Relaxed surfaces of Fe3NiSi (P213)

Miller indices refer to the conventional cell with roughly a = 6.1 Å. A slab's termination, or an adsorbate's site, needn't be the most stable one. Unless it was free, the lattice is the bulk crystal's, which may come from another functional.

A (110) slab with O added as an adsorbate (24 Fe, 8 Ni, 1 O and 8 Si atoms, net moment 70.1 μB), relaxed in r2SCAN with the first 20 atoms held:
41
Lattice="6.1379 0 0 0 8.6802 0 0 0 22.1342" pbc="T T F"
Fe 5.987 8.424 5.902
Si 1.089 4.35 6.085
Fe 1.753 6.733 6.071
Ni 0.526 2.134 6.16
Si 2.136 0.504 6.455
Ni 5.631 5.956 6.567
Fe 3.259 5.167 7.021
Fe 4.418 1.248 7.061
Fe 3.886 7.57 7.209
Fe 2.496 2.836 7.488
Fe 5.211 3.638 7.524
Fe 0.684 7.659 8.012
Fe 0.297 1.614 8.479
Fe 1.166 4.869 8.476
Ni 2.615 0.565 8.715
Si 4.983 5.914 8.719
Si 4.173 2.16 9.313
Ni 3.45 4.319 9.346
Fe 2.742 6.82 9.359
Fe 4.877 8.322 9.447
Fe 1.805 2.545 10.156
Si 1.114 0.016 10.35
Fe 5.8 4.04 10.305
Ni 0.374 6.54 10.296
Ni 5.715 1.607 10.899
Si 1.924 4.937 10.915
Fe 3.369 0.59 11.185
Fe 4.238 5.92 11.163
Fe 3.712 3.18 11.618
Fe 2.238 7.22 12.03
Fe 5.486 8.03 12.12
Fe 0.865 3.267 12.408
Fe 0.253 5.723 12.612
Fe 1.28 0.84 12.705
Si 5.125 1.689 13.082
Ni 2.591 4.922 13.078
Fe 4.877 4.147 13.489
Si 4.197 6.518 13.527
Ni 3.608 0.027 13.631
Fe 2.918 2.548 13.82
O 2.152 0.918 14.335

A (110) slab (24 Fe, 8 Ni and 8 Si atoms, net moment 70.5 μB), relaxed in r2SCAN with the first 20 atoms held:
40
Lattice="6.1379 0 0 0 8.6802 0 0 0 22.1342" pbc="T T F"
Fe 5.987 8.424 5.902
Si 1.089 4.35 6.085
Fe 1.753 6.733 6.071
Ni 0.526 2.134 6.16
Si 2.136 0.504 6.455
Ni 5.631 5.956 6.567
Fe 3.259 5.167 7.021
Fe 4.418 1.248 7.061
Fe 3.886 7.57 7.209
Fe 2.496 2.836 7.488
Fe 5.211 3.638 7.524
Fe 0.684 7.659 8.012
Fe 0.297 1.614 8.479
Fe 1.166 4.869 8.476
Ni 2.615 0.565 8.715
Si 4.983 5.914 8.719
Si 4.173 2.16 9.313
Ni 3.45 4.319 9.346
Fe 2.742 6.82 9.359
Fe 4.877 8.322 9.447
Fe 1.815 2.52 10.203
Si 1.107 0.003 10.321
Fe 5.819 4.018 10.254
Ni 0.38 6.527 10.288
Ni 5.685 1.595 10.917
Si 1.913 4.931 10.916
Fe 3.362 0.572 11.168
Fe 4.234 5.977 11.158
Fe 3.785 3.207 11.62
Fe 2.139 7.205 12.11
Fe 5.553 8.004 12.142
Fe 0.796 3.276 12.422
Fe 1.33 0.905 12.582
Fe 0.184 5.676 12.615
Ni 2.558 4.882 13.065
Si 5.193 1.659 13.178
Ni 3.584 0.024 13.478
Fe 4.817 4.11 13.589
Si 4.151 6.49 13.553
Fe 2.908 2.419 13.705
